Relaxed point defects in SrZrN2 (P4/nmm)

Each is one defect in a periodic cell, named by the atoms that it adds and removes. Nearby atoms may have rearranged, and its site needn't be the most stable one. Unless it was free, the lattice is the bulk crystal's, which may come from another functional.

One N vacancy (N31Sr16Zr16), relaxed in r2SCAN:
63
Lattice="-8.1128 -8.1128 0 8.1128 -8.1128 0 0 8.1128 8.2747" pbc="T T T"
Sr -1.138 -13.059 1.165
Sr -4.946 -9.251 1.165
Sr -0.992 -9.105 1.179
Sr 3.02 -9.105 1.179
Sr -0.992 -5.093 1.179
Sr 3.02 -5.093 1.179
Sr -4.946 -4.946 1.165
Sr -1.138 -1.138 1.165
N -3.042 -11.155 1.343
N 1.014 -11.147 1.346
N -3.035 -7.099 1.346
N 1.014 -7.099 1.342
N 5.063 -7.099 1.346
N 1.014 -3.05 1.346
N -3.042 -3.042 1.343
Zr 1.014 -11.161 3.358
Zr -3.048 -7.099 3.358
Zr 1.014 -7.099 3.358
Zr 5.076 -7.099 3.358
Zr -3.042 -3.042 3.37
Zr 1.014 -3.037 3.358
Zr 5.071 -3.042 3.37
Zr 1.014 1.014 3.471
N 1.014 -9.132 4.127
N -1.019 -7.099 4.127
N 3.047 -7.099 4.127
N -3.046 -5.071 4.135
N 1.014 -5.066 4.127
N 5.075 -5.071 4.135
N -5.071 -3.046 4.135
N -1.014 -3.038 4.135
N 3.042 -3.038 4.135
N 7.099 -3.046 4.135
N -3.038 -1.014 4.135
N 5.066 -1.014 4.135
N 1.014 -0.994 4.158
N -0.994 1.014 4.158
N 3.022 1.014 4.158
N 1.014 3.022 4.158
Zr -1.01 -9.123 4.906
Zr -5.064 -5.064 4.925
Zr -1.01 -5.074 4.906
Zr 3.039 -5.074 4.906
Zr -5.074 -1.01 4.906
Zr -1.021 -1.021 4.925
Zr 3.049 -1.021 4.925
Zr -1.021 3.049 4.925
N -0.997 -5.088 6.927
N 3.025 -5.088 6.927
N -5.088 -0.997 6.927
N -1.029 -1.029 6.936
N 3.058 -1.029 6.936
N 7.116 -0.997 6.927
N -1.029 3.058 6.936
N 3.058 3.058 6.936
Sr 1.014 -7.099 7.066
Sr 1.014 -3.054 7.094
Sr -3.042 -3.042 7.059
Sr 5.071 -3.042 7.059
Sr -3.054 1.014 7.094
Sr 1.014 1.014 7.092
Sr 5.083 1.014 7.094
Sr 1.014 5.083 7.094
